Relaxed point defects in Mg6NaLi2Ga3Te12 (Pmn21)

Each is one defect in a periodic cell, named by the atoms that it adds and removes. Nearby atoms may have rearranged, and its site needn't be the most stable one. Unless it was free, the lattice is the bulk crystal's, which may come from another functional.

One Ga vacancy (Ga11Li8Mg24Na4Te48, charge -2, atomic moments summing to 0.5 μB), relaxed in r2SCAN+rVV10:
95
Lattice="0 7.6835 -7.326 0 7.6835 7.326 27.5288 0 0" pbc="T T T"
Te 13.765 6.091 -4.704
Te 4.558 6.271 -4.718
Te 22.971 6.272 -4.718
Te 9.107 6.574 -4.572
Te 18.422 6.574 -4.572
Te 11.163 10.262 -4.554
Te 16.366 10.262 -4.554
Te 2.24 10.091 -4.49
Te 25.29 10.091 -4.491
Te 6.823 10.165 -4.511
Te 20.707 10.167 -4.512
Te 0.001 6.574 -4.17
Na 13.764 8.956 -3.764
Mg 2.175 5.059 -3.746
Mg 25.355 5.059 -3.747
Mg 11.336 5.198 -3.669
Mg 16.194 5.198 -3.669
Li 4.469 8.834 -3.698
Li 23.061 8.835 -3.698
Ga 9.011 9.043 -3.668
Ga 18.519 9.044 -3.668
Mg 6.835 5.167 -3.643
Mg 20.694 5.167 -3.643
Te 0.002 9.657 -1.431
Te 0 1.43 -1.078
Te 9.125 1.378 -1.028
Te 18.405 1.378 -1.028
Te 9.122 9.06 -1.033
Te 18.408 9.06 -1.033
Te 2.59 12.837 -0.957
Te 24.939 12.837 -0.958
Te 4.604 1.136 -0.925
Te 22.926 1.136 -0.926
Te 2.587 5.041 -0.928
Te 24.942 5.041 -0.93
Te 11.551 5.232 -0.878
Te 15.979 5.232 -0.878
Te 4.574 8.785 -0.917
Te 22.956 8.784 -0.917
Te 6.903 12.867 -0.855
Te 11.55 12.914 -0.876
Te 15.98 12.914 -0.877
Te 20.627 12.868 -0.856
Te 6.893 5.206 -0.845
Te 20.638 5.206 -0.845
Na 0 6.718 -0.792
Te 13.764 1.192 -0.705
Te 13.765 8.881 -0.704
Mg 2.275 10.213 -0.057
Mg 25.256 10.213 -0.058
Mg 6.785 2.552 0.004
Mg 11.413 2.57 -0.01
Mg 16.116 2.57 -0.01
Mg 20.745 2.552 0.003
Ga 4.636 6.326 0.003
Ga 13.765 6.343 0.009
Ga 22.895 6.326 0.002
Li 9.18 6.507 -0.017
Li 18.35 6.507 -0.018
Mg 6.767 10.212 -0.013
Mg 20.763 10.212 -0.014
Mg 11.406 10.252 -0.007
Mg 16.124 10.252 -0.007
Ga 4.671 14.041 -0.02
Ga 13.765 14.021 0.009
Ga 22.859 14.041 -0.02
Li 9.178 14.185 -0.021
Li 18.352 14.185 -0.022
Mg 2.318 2.462 0.125
Mg 25.211 2.462 0.124
Na 0 14.001 0.202
Te 13.764 6.107 2.622
Te 4.577 6.336 2.628
Te 22.952 6.336 2.627
Te 0 6.485 2.643
Te 2.196 10.08 2.729
Te 25.334 10.081 2.728
Te 9.099 6.566 2.758
Te 18.43 6.566 2.757
Te 6.837 10.191 2.805
Te 20.692 10.19 2.804
Te 11.151 10.254 2.775
Te 16.378 10.254 2.775
Mg 25.285 5.02 3.55
Mg 2.244 5.021 3.551
Ga 0.001 8.917 3.631
Li 4.496 8.87 3.64
Li 23.034 8.87 3.639
Na 13.765 8.972 3.564
Mg 6.825 5.146 3.676
Mg 20.704 5.146 3.676
Mg 11.339 5.204 3.658
Mg 16.19 5.204 3.658
Ga 9.003 9.031 3.665
Ga 18.526 9.032 3.665

One interstitial Te atom (Ga12Li8Mg24Na4Te49, charge -2), loosely relaxed in r2SCAN+rVV10:
97
Lattice="0 7.6835 -7.326 0 7.6835 7.326 27.5288 0 0" pbc="T T T"
Te 4.58 6.345 -4.875
Te 13.788 5.846 -4.827
Te 22.907 6.211 -4.675
Te 9.229 6.702 -4.671
Te 18.382 6.516 -4.559
Te 16.385 10.224 -4.628
Te 27.388 6.448 -4.473
Te 1.735 10.09 -4.501
Te 20.699 10.105 -4.508
Te 25.01 10.134 -4.518
Te 12.179 9.85 -4.255
Li 4.093 8.791 -3.777
Mg 25.203 4.969 -3.654
Mg 16.166 5.056 -3.664
Mg 2.281 5.226 -3.709
Mg 6.936 5.41 -3.702
Ga 18.479 9.011 -3.693
Mg 20.602 5.087 -3.629
Mg 11.341 5.26 -3.6
Li 22.879 8.723 -3.61
Ga 27.162 8.933 -3.62
Ga 9.763 9.054 -3.629
Na 14.538 8.296 -3.309
Te 9.084 1.561 -1.056
Te 4.666 8.967 -1.117
Te 9.237 9.05 -1.055
Te 18.341 9.015 -1.051
Te 2.659 12.815 -1.133
Te 6.969 12.924 -1.104
Te 18.371 1.319 -1.004
Te 0.214 1.808 -1.02
Te 27.434 9.072 -1.002
Te 11.507 12.912 -1.019
Te 22.931 1.043 -0.891
Te 24.932 5.044 -0.865
Te 2.71 5.183 -0.94
Te 15.941 5.209 -0.875
Te 6.935 5.353 -0.921
Te 22.885 8.749 -0.865
Te 24.997 12.754 -0.862
Te 15.973 12.89 -0.904
Te 13.632 1.185 -0.754
Te 20.617 5.135 -0.824
Te 11.57 5.159 -0.798
Te 20.634 12.81 -0.833
Te 13.747 8.864 -0.502
Na 0.126 14.239 -0.26
Mg 2.35 10.222 -0.2
Ga 4.771 14.026 -0.199
Li 9.214 14.325 -0.177
Mg 15.986 2.499 -0.089
Mg 6.913 10.329 -0.142
Ga 13.702 14.021 -0.096
Mg 25.234 2.403 0.015
Mg 20.7 2.468 0.011
Ga 22.831 6.281 0.038
Li 9.265 6.533 0.048
Li 18.289 6.453 -0.021
Ga 4.767 6.574 -0.048
Mg 20.649 10.148 0.026
Mg 16.076 10.262 0.031
Ga 22.855 13.946 0.016
Li 18.304 14.126 -0.011
Mg 6.766 2.722 0.133
Na 0.059 6.242 0.067
Ga 13.723 6.31 0.129
Mg 25.148 10.13 0.082
Mg 11.401 10.354 0.053
Mg 2.87 2.644 0.27
Mg 11.277 2.571 0.415
Te 5.055 3.235 2.313
Te 8.788 3.332 2.332
Te 4.626 6.984 2.531
Te 2.047 10.328 2.598
Te 13.663 6.023 2.704
Te 22.936 6.266 2.667
Te 6.958 10.484 2.668
Te 18.408 6.47 2.76
Te 9.134 6.823 2.782
Te 16.395 10.136 2.805
Te 20.675 10.113 2.833
Te 11.244 10.373 2.811
Te 25.275 10.001 2.857
Te 0.17 6.446 3.097
Mg 2.841 4.985 3.373
Mg 6.765 5.268 3.353
Mg 11.139 4.826 3.461
Na 13.71 8.885 3.532
Li 4.525 9.464 3.519
Mg 16.096 5.139 3.647
Mg 20.65 5.074 3.69
Mg 25.308 5.107 3.657
Li 22.958 8.789 3.684
Ga 18.51 8.92 3.697
Ga 0.061 9.007 3.728
Ga 9.061 9.231 3.652
Te 4.724 8.797 6.189

One interstitial Te atom (Ga12Li8Mg24Na4Te49, charge -1, atomic moments summing to 0.6 μB), relaxed in r2SCAN+rVV10:
97
Lattice="0 7.6835 -7.326 0 7.6835 7.326 27.5288 0 0" pbc="T T T"
Te 13.779 5.953 -4.782
Te 4.591 6.297 -4.828
Te 22.918 6.241 -4.683
Te 18.405 6.535 -4.569
Te 9.201 6.646 -4.641
Te 1.934 10.136 -4.558
Te 16.439 10.264 -4.622
Te 27.447 6.492 -4.499
Te 20.729 10.124 -4.502
Te 25.115 10.151 -4.535
Te 11.887 10.025 -4.384
Mg 25.225 5.033 -3.682
Mg 16.175 5.124 -3.662
Mg 2.27 5.21 -3.7
Mg 6.931 5.328 -3.674
Li 4.173 8.706 -3.691
Ga 18.518 9.01 -3.681
Ga 27.295 8.988 -3.665
Mg 20.619 5.1 -3.629
Mg 11.357 5.228 -3.606
Li 22.943 8.758 -3.633
Ga 9.585 9.006 -3.601
Na 14.312 8.558 -3.472
Te 9.103 1.538 -1.053
Te 2.643 12.784 -1.058
Te 18.4 1.316 -1.012
Te 0.117 1.756 -1.049
Te 4.676 8.92 -1.046
Te 9.236 9.016 -1.013
Te 18.379 9.008 -1.048
Te 27.488 9.101 -1.041
Te 6.972 12.92 -0.996
Te 11.519 12.925 -0.956
Te 22.923 1.043 -0.91
Te 24.94 5.07 -0.893
Te 2.693 5.16 -0.926
Te 15.953 5.212 -0.875
Te 6.928 5.301 -0.895
Te 22.903 8.757 -0.891
Te 24.987 12.754 -0.866
Te 15.98 12.87 -0.889
Te 13.742 1.154 -0.794
Te 20.625 5.136 -0.827
Te 11.562 5.178 -0.807
Te 20.634 12.814 -0.836
Te 13.763 8.86 -0.563
Na 0.092 14.208 -0.272
Mg 16.061 2.522 -0.071
Mg 2.367 10.188 -0.136
Mg 6.92 10.295 -0.099
Ga 4.751 13.999 -0.137
Ga 13.743 14.005 -0.063
Li 9.229 14.325 -0.125
Mg 25.165 2.443 0.002
Mg 20.71 2.476 0.021
Mg 6.718 2.646 0.047
Na 0.049 6.267 0.028
Ga 22.829 6.297 0.014
Ga 4.763 6.508 -0.027
Li 18.307 6.456 -0.016
Mg 25.165 10.125 0.034
Mg 16.114 10.233 0.02
Mg 20.675 10.16 0.027
Mg 11.435 10.329 0.038
Ga 22.844 13.952 0.015
Li 18.316 14.13 -0.012
Mg 2.636 2.547 0.066
Ga 13.749 6.311 0.096
Li 9.247 6.488 0.059
Mg 11.439 2.518 0.157
Te 5.225 3.105 2.421
Te 8.417 3.208 2.424
Te 22.929 6.286 2.644
Te 4.565 6.893 2.558
Te 2.079 10.298 2.649
Te 13.71 6.05 2.681
Te 6.97 10.399 2.708
Te 18.417 6.509 2.757
Te 9.089 6.744 2.795
Te 20.702 10.132 2.83
Te 25.285 10.057 2.816
Te 16.428 10.199 2.79
Te 11.267 10.333 2.802
Te 0.097 6.471 3.064
Mg 11.213 5.019 3.549
Mg 2.622 5.106 3.466
Mg 6.693 5.312 3.524
Na 13.792 8.915 3.491
Li 4.534 9.384 3.527
Mg 20.649 5.092 3.687
Mg 25.249 5.115 3.668
Mg 16.139 5.167 3.662
Li 22.979 8.807 3.667
Ga 0.025 9.029 3.689
Ga 18.53 8.956 3.691
Ga 9.105 9.174 3.656
Te 4.669 8.754 6.208

One interstitial Mg atom (Ga12Li8Mg25Na4Te48, charge +2), relaxed in r2SCAN+rVV10:
97
Lattice="0 7.6835 -7.326 0 7.6835 7.326 27.5288 0 0" pbc="T T T"
Te 13.749 6.153 -4.67
Te 4.64 6.347 -4.674
Te 22.915 6.329 -4.731
Te 6.973 10.289 -4.686
Te 11.085 10.344 -4.721
Te 9.144 6.558 -4.558
Te 18.414 6.568 -4.608
Te 25.334 10.143 -4.569
Te 16.412 10.269 -4.555
Te 2.192 10.145 -4.53
Te 20.703 10.182 -4.532
Te -0.002 6.482 -4.425
Na 13.816 9.036 -3.795
Mg 2.3 5.116 -3.728
Mg 6.909 5.149 -3.656
Mg 20.644 5.148 -3.659
Mg 25.176 5.105 -3.7
Mg 16.199 5.205 -3.698
Li 4.496 8.91 -3.727
Li 23.004 8.863 -3.712
Ga 9.055 8.993 -3.673
Ga 18.54 9.01 -3.675
Ga 27.496 8.993 -3.662
Mg 11.388 5.186 -3.626
Te 18.416 1.323 -1.057
Te 27.484 1.555 -1.078
Te 18.402 8.985 -1.056
Te 9.149 9.231 -1.08
Te 27.5 9.163 -1.056
Te 22.882 1.071 -0.963
Te 9.129 1.416 -1.008
Te 22.877 8.771 -0.961
Te 2.711 5.036 -0.947
Te 24.893 5.079 -0.93
Te 15.884 5.184 -0.912
Te 20.595 5.159 -0.865
Te 4.672 8.747 -0.947
Te 2.608 12.674 -0.894
Te 15.973 12.81 -0.865
Te 20.601 12.842 -0.871
Te 24.917 12.759 -0.933
Te 13.937 1.078 -0.803
Te 7.007 5.133 -0.789
Te 11.427 5.155 -0.792
Te 6.927 12.891 -0.777
Te 11.546 12.922 -0.81
Te 13.726 8.811 -0.736
Mg 6.595 2.389 -0.213
Mg 11.669 2.401 -0.217
Na 0.009 6.284 -0.158
Na 27.512 14.052 -0.153
Li 9.236 6.788 -0.061
Mg 2.28 2.47 0.036
Mg 20.704 2.513 -0.004
Mg 25.076 2.469 -0.025
Mg 16.21 2.566 0.01
Ga 4.714 6.324 0.047
Ga 22.787 6.329 -0.026
Li 18.293 6.45 -0.045
Mg 2.346 10.058 -0.01
Mg 25.099 10.145 -0.037
Mg 6.787 10.238 0.031
Mg 16.139 10.154 -0.017
Mg 20.684 10.199 -0.005
Mg 11.503 10.271 0.017
Ga 4.657 13.944 0.029
Ga 13.824 13.954 0.04
Ga 22.8 13.993 -0.026
Li 9.229 14.2 0.015
Li 18.323 14.15 -0.036
Ga 13.747 6.304 0.058
Mg 9.077 4.007 1.029
Te 13.79 6.043 2.644
Te 22.913 6.325 2.594
Te 4.596 6.296 2.651
Te 18.421 6.585 2.714
Te 25.319 10.143 2.744
Te 16.411 10.276 2.743
Te 9.128 6.545 2.8
Te 2.199 10.142 2.759
Te 6.802 10.163 2.845
Te 11.205 10.236 2.806
Te 20.71 10.186 2.791
Te 27.522 6.502 2.897
Na 13.878 8.917 3.472
Mg 25.182 5.113 3.623
Li 4.44 8.84 3.603
Li 23.002 8.856 3.614
Ga 18.539 9.033 3.647
Ga 27.496 9.023 3.641
Ga 9.034 9.12 3.646
Mg 2.248 5.105 3.66
Mg 20.643 5.148 3.662
Mg 16.263 5.189 3.684
Mg 6.835 5.205 3.792
Mg 11.436 5.244 3.767
Te 4.439 8.671 6.345

One interstitial Mg atom (Ga12Li8Mg25Na4Te48, charge +1, atomic moments summing to 0.5 μB), relaxed in r2SCAN+rVV10:
97
Lattice="0 7.6835 -7.326 0 7.6835 7.326 27.5288 0 0" pbc="T T T"
Te 13.765 6.164 -4.691
Te 22.913 6.319 -4.725
Te 4.615 6.373 -4.696
Te 18.417 6.563 -4.604
Te 25.328 10.134 -4.565
Te 6.906 10.228 -4.618
Te 11.183 10.254 -4.62
Te 16.432 10.279 -4.576
Te 9.133 6.542 -4.541
Te 2.184 10.148 -4.545
Te 20.712 10.172 -4.525
Te 27.525 6.479 -4.42
Mg 2.323 5.115 -3.718
Mg 6.879 5.136 -3.668
Mg 20.636 5.14 -3.661
Mg 25.188 5.101 -3.703
Mg 11.396 5.161 -3.65
Mg 16.179 5.202 -3.695
Li 4.504 8.911 -3.709
Li 23.007 8.854 -3.706
Ga 9.058 8.983 -3.656
Na 13.86 9.006 -3.745
Ga 18.531 9.009 -3.676
Ga 27.51 8.994 -3.664
Te 18.419 1.322 -1.053
Te 27.485 1.551 -1.076
Te 18.402 8.995 -1.053
Te 9.15 9.197 -1.059
Te 27.507 9.177 -1.057
Te 22.883 1.066 -0.954
Te 22.88 8.763 -0.952
Te 9.139 1.581 -0.889
Te 2.661 5.064 -0.936
Te 24.892 5.067 -0.93
Te 15.929 5.205 -0.909
Te 20.597 5.155 -0.863
Te 4.664 8.766 -0.947
Te 2.602 12.696 -0.901
Te 15.975 12.829 -0.87
Te 20.603 12.837 -0.867
Te 24.915 12.752 -0.929
Te 13.929 1.092 -0.824
Te 6.943 5.138 -0.815
Te 11.503 5.158 -0.821
Te 6.942 12.924 -0.815
Te 11.526 12.959 -0.846
Te 13.741 8.835 -0.711
Mg 6.586 2.422 -0.141
Mg 11.686 2.437 -0.116
Na 27.526 6.303 -0.147
Li 9.226 6.689 -0.133
Na 27.522 14.053 -0.147
Mg 2.309 2.477 0.012
Mg 20.697 2.507 0.001
Mg 25.089 2.457 -0.019
Mg 16.182 2.569 -0.016
Ga 4.715 6.333 0.023
Ga 13.753 6.314 0.038
Ga 22.79 6.316 -0.023
Li 18.294 6.459 -0.039
Mg 2.372 10.081 -0.018
Mg 25.111 10.136 -0.033
Mg 16.123 10.175 -0.017
Mg 20.681 10.191 0
Mg 6.806 10.265 0.036
Mg 11.482 10.304 0.028
Ga 4.68 13.959 0.01
Ga 13.797 13.971 0.021
Ga 22.8 13.986 -0.022
Li 18.311 14.148 -0.034
Li 9.223 14.31 0.024
Mg 9.094 3.924 1.112
Te 13.79 6.048 2.633
Te 4.59 6.307 2.634
Te 22.913 6.314 2.6
Te 9.125 6.404 2.644
Te 18.424 6.578 2.72
Te 25.309 10.137 2.749
Te 2.184 10.143 2.756
Te 6.761 10.199 2.809
Te 20.713 10.176 2.797
Te 11.2 10.254 2.779
Te 16.41 10.267 2.75
Te 27.516 6.496 2.906
Na 13.819 8.939 3.448
Mg 25.191 5.105 3.624
Li 23.002 8.847 3.619
Li 4.475 8.866 3.573
Ga 18.528 9.027 3.649
Ga 27.504 9.021 3.641
Mg 2.278 5.112 3.652
Mg 20.635 5.14 3.662
Mg 6.857 5.184 3.737
Mg 11.406 5.203 3.714
Mg 16.229 5.197 3.679
Ga 9.011 9.04 3.676
Te 4.452 8.688 6.325

One interstitial Ga atom (Ga13Li8Mg24Na4Te48, charge +3), relaxed in r2SCAN+rVV10:
97
Lattice="0 7.6835 -7.326 0 7.6835 7.326 27.5288 0 0" pbc="T T T"
Te 4.614 6.238 -4.734
Te 13.777 6.197 -4.725
Te 22.885 6.374 -4.729
Te 9.094 6.56 -4.65
Te 18.405 6.62 -4.618
Te 25.371 10.176 -4.588
Te 11.089 10.294 -4.638
Te 16.411 10.308 -4.589
Te 2.251 10.201 -4.504
Te 6.866 10.212 -4.517
Te 20.722 10.213 -4.523
Te 0.031 6.534 -4.418
Na 13.765 9.081 -3.813
Mg 2.291 5.098 -3.673
Mg 6.937 5.109 -3.673
Mg 20.607 5.197 -3.652
Mg 25.173 5.206 -3.698
Mg 11.395 5.258 -3.695
Mg 16.171 5.252 -3.69
Li 4.547 8.74 -3.737
Li 23.032 8.922 -3.694
Ga 9.081 8.983 -3.664
Ga 18.52 9.074 -3.68
Ga 27.525 9.045 -3.642
Ga 4.685 11.4 -2.641
Te 9.134 1.294 -1.054
Te 18.393 1.355 -1.064
Te 9.181 9.023 -1.059
Te 18.393 9.039 -1.063
Te 27.497 9.302 -1.051
Te 22.883 1.095 -0.958
Te 0.013 1.517 -1.033
Te 22.869 8.765 -0.953
Te 2.648 12.71 -1.024
Te 6.795 12.751 -1.003
Te 4.621 1.104 -0.933
Te 2.548 5.114 -0.888
Te 24.857 5.073 -0.936
Te 6.943 5.171 -0.869
Te 11.565 5.19 -0.923
Te 15.985 5.202 -0.917
Te 20.55 5.18 -0.859
Te 4.632 8.798 -0.894
Te 24.843 12.743 -0.926
Te 11.586 12.862 -0.891
Te 15.972 12.886 -0.89
Te 20.553 12.874 -0.861
Te 13.78 1.165 -0.787
Te 13.785 8.823 -0.77
Na 27.417 6.426 -0.207
Mg 11.455 2.526 -0.09
Li 9.284 6.477 -0.096
Na 27.425 14.007 -0.143
Li 9.277 14.111 -0.088
Mg 2.385 2.485 -0.002
Mg 6.862 2.509 -0.048
Mg 16.098 2.545 -0.034
Mg 20.678 2.515 0.01
Mg 25.116 2.457 -0.042
Ga 4.72 6.237 -0.05
Ga 13.779 6.298 -0.034
Ga 22.75 6.312 -0.019
Li 18.264 6.489 -0.026
Mg 25.06 10.142 0.015
Mg 11.497 10.213 -0.026
Mg 16.096 10.217 -0.029
Mg 20.671 10.207 0.006
Ga 13.782 14.022 -0.005
Ga 22.75 14.015 -0.021
Ga 4.699 14.053 -0.005
Li 18.263 14.172 -0.025
Mg 2.334 10.092 0.074
Mg 6.927 10.111 0.078
Te 13.8 6.075 2.572
Te 4.632 6.216 2.624
Te 22.869 6.363 2.598
Te 9.301 6.663 2.647
Te 18.403 6.635 2.707
Te 11.177 10.328 2.744
Te 16.376 10.303 2.742
Te 27.377 6.602 2.839
Te 2.231 10.122 2.824
Te 6.84 10.134 2.838
Te 20.709 10.219 2.798
Te 25.322 10.229 2.785
Mg 2.109 5.25 3.463
Mg 7.152 5.255 3.469
Na 13.773 8.953 3.49
Mg 25.115 5.129 3.639
Li 4.544 8.81 3.641
Li 23.009 8.913 3.626
Ga 18.503 9.093 3.644
Mg 11.44 5.19 3.672
Mg 16.205 5.245 3.663
Mg 20.592 5.197 3.671
Ga 9.101 9.078 3.652
Ga 27.491 9.092 3.681

One interstitial Ga atom (Ga13Li8Mg24Na4Te48, charge +1), relaxed in r2SCAN+rVV10:
97
Lattice="0 7.6835 -7.326 0 7.6835 7.326 27.5288 0 0" pbc="T T T"
Te 13.765 6.114 -4.732
Te 4.607 6.32 -4.699
Te 22.923 6.319 -4.7
Te 9.123 6.577 -4.601
Te 18.408 6.576 -4.602
Te 2.207 10.145 -4.624
Te 25.321 10.143 -4.626
Te 11.149 10.274 -4.586
Te 16.379 10.273 -4.586
Te 6.852 10.19 -4.51
Te 20.677 10.19 -4.511
Te 0.002 6.496 -4.297
Na 13.764 8.978 -3.8
Mg 6.924 5.152 -3.671
Mg 11.368 5.204 -3.68
Mg 16.162 5.204 -3.68
Mg 20.607 5.151 -3.671
Li 22.923 8.849 -3.689
Li 4.604 8.85 -3.688
Ga -0.001 9.033 -3.67
Ga 9.057 9.025 -3.674
Ga 18.472 9.025 -3.675
Mg 2.349 5.105 -3.647
Mg 25.182 5.106 -3.647
Te 9.177 1.345 -1.059
Te 18.352 1.344 -1.059
Te 9.161 9.019 -1.053
Te 18.369 9.019 -1.053
Te 0 9.603 -1.128
Te 4.756 1.06 -0.964
Te 22.774 1.059 -0.963
Te 0.001 1.516 -1.048
Te 6.888 5.164 -0.866
Te 11.559 5.218 -0.9
Te 15.97 5.218 -0.9
Te 20.643 5.164 -0.866
Te 4.625 8.751 -0.931
Te 22.907 8.751 -0.931
Te 2.623 12.81 -0.884
Te 24.907 12.807 -0.883
Te 11.56 12.899 -0.901
Te 15.97 12.899 -0.902
Te 13.765 1.175 -0.753
Te 2.539 5.09 -0.841
Te 24.99 5.091 -0.841
Te 13.765 8.863 -0.754
Te 6.941 12.817 -0.837
Te 20.589 12.816 -0.838
Na 0 6.766 -0.317
Mg 2.53 2.38 -0.121
Mg 25.001 2.381 -0.124
Mg 6.932 2.527 0.029
Mg 20.597 2.526 0.028
Mg 11.458 2.566 -0.035
Mg 16.072 2.566 -0.036
Ga 4.723 6.306 0.022
Ga 13.765 6.342 -0.013
Ga 22.807 6.306 0.022
Li 9.23 6.479 -0.04
Li 18.301 6.478 -0.042
Mg 2.473 10.195 0.015
Mg 6.879 10.162 0.01
Mg 11.447 10.247 -0.037
Mg 16.083 10.247 -0.038
Mg 20.652 10.161 0.009
Mg 25.058 10.193 0.018
Na 0 14.016 -0.02
Ga 4.774 13.987 0
Ga 13.765 14.02 -0.012
Ga 22.756 13.986 0
Li 9.249 14.173 -0.032
Li 18.281 14.172 -0.033
Ga 0.001 3.992 1.039
Te 13.765 6.114 2.593
Te 4.628 6.31 2.639
Te 22.902 6.31 2.639
Te 9.126 6.58 2.721
Te 18.404 6.58 2.72
Te 11.153 10.275 2.737
Te 16.376 10.275 2.737
Te 2.223 10.135 2.796
Te 25.307 10.137 2.798
Te 6.847 10.185 2.803
Te 20.682 10.185 2.802
Te -0.001 6.472 2.88
Na 13.765 8.976 3.528
Mg 11.368 5.206 3.646
Mg 16.161 5.206 3.645
Li 4.582 8.856 3.613
Li 22.948 8.856 3.612
Ga 0.001 9.04 3.645
Ga 9.055 9.033 3.644
Ga 18.475 9.032 3.642
Mg 2.369 5.121 3.679
Mg 25.159 5.117 3.68
Mg 6.947 5.152 3.686
Mg 20.583 5.151 3.685

Te in place of one Na atom (Ga12Li8Mg24Na3Te49, charge +1), loosely relaxed in r2SCAN+rVV10:
96
Lattice="0 7.6835 -7.326 0 7.6835 7.326 27.5288 0 0" pbc="T T T"
Te 13.764 6.109 -4.725
Te 4.598 6.356 -4.654
Te 22.93 6.359 -4.66
Te 9.113 6.579 -4.577
Te 18.413 6.587 -4.588
Te 2.216 10.216 -4.585
Te 25.314 10.217 -4.585
Te 11.141 10.262 -4.572
Te 16.39 10.274 -4.579
Te 6.829 10.194 -4.478
Te 20.701 10.2 -4.486
Te -0.001 6.691 -4.222
Na 13.769 8.976 -3.788
Mg 6.913 5.145 -3.654
Mg 11.363 5.204 -3.666
Mg 16.166 5.21 -3.67
Mg 20.612 5.154 -3.662
Li 4.528 8.914 -3.67
Li 23.001 8.918 -3.674
Ga 9.039 9.031 -3.652
Ga 18.491 9.04 -3.663
Ga 0.001 9.233 -3.665
Mg 2.301 5.223 -3.592
Mg 25.224 5.225 -3.593
Te 2.998 12.643 -1.109
Te 24.552 12.653 -1.107
Te 9.138 1.351 -1.035
Te 18.397 1.356 -1.043
Te 9.135 9.043 -1.029
Te 18.402 9.047 -1.039
Te 0.006 9.961 -1.035
Te 4.659 1.146 -0.904
Te 22.875 1.147 -0.91
Te 6.889 5.176 -0.853
Te 11.551 5.222 -0.883
Te 15.979 5.226 -0.888
Te 20.642 5.183 -0.86
Te 4.571 8.701 -0.914
Te 22.972 8.703 -0.918
Te 11.564 12.897 -0.894
Te 15.969 12.9 -0.896
Te 0.015 13.087 -0.88
Te 2.494 5.013 -0.826
Te 25.037 5.01 -0.827
Na 0 6.764 -0.77
Te 6.946 12.844 -0.804
Te 20.589 12.845 -0.813
Te 13.767 1.183 -0.743
Te 13.767 8.87 -0.731
Mg 2.312 2.32 -0.039
Mg 25.222 2.316 -0.039
Mg 11.441 2.562 -0.027
Mg 16.093 2.565 -0.035
Mg 20.639 2.557 0.049
Ga 4.681 6.244 0.023
Ga 22.852 6.246 0.018
Ga 13.765 6.342 -0.004
Li 9.219 6.496 -0.014
Li 18.31 6.502 -0.025
Mg 6.825 10.159 0.014
Mg 11.439 10.249 -0.012
Mg 20.715 10.16 0.003
Mg 16.098 10.25 -0.02
Ga 13.766 14.025 -0.007
Li 9.274 14.181 -0.009
Li 18.265 14.183 -0.021
Mg 6.896 2.551 0.058
Ga 4.842 14.117 0.073
Ga 22.693 14.116 0.066
Mg 2.544 10.173 0.194
Mg 24.997 10.18 0.19
Te 27.526 6.628 2.41
Te 13.762 6.11 2.603
Te 4.605 6.337 2.632
Te 22.92 6.344 2.628
Te 18.424 6.583 2.741
Te 9.1 6.573 2.752
Te 6.819 10.182 2.812
Te 20.71 10.19 2.801
Te 11.134 10.268 2.766
Te 16.395 10.274 2.758
Te 2.191 10.223 2.934
Te 25.342 10.225 2.932
Mg 2.212 5.23 3.452
Mg 25.307 5.232 3.45
Na 13.765 8.981 3.527
Mg 16.17 5.209 3.649
Ga 0.001 8.93 3.614
Li 22.971 8.881 3.65
Mg 6.9 5.16 3.713
Mg 11.358 5.2 3.651
Mg 20.622 5.166 3.702
Li 4.557 8.871 3.656
Ga 9.027 9.03 3.664
Ga 18.503 9.038 3.656
Te 0.005 8.551 6.286
